Relaxed crystal structures

BaSnSb2 (Pnma), relaxed in r2SCAN+rVV10:
{"group": "Pnma", "cell": {"a": 12.065, "b": 4.494, "c": 10.324}, "sites": [["Ba", "4c", 0.1372, 0.25, 0.6491], ["Sn", "4c", 0.1382, 0.25, 0.2193], ["Sb", "4c", 0.8522, 0.25, 0.6055], ["Sb", "4c", 0.9349, 0.25, 0.0517]]}
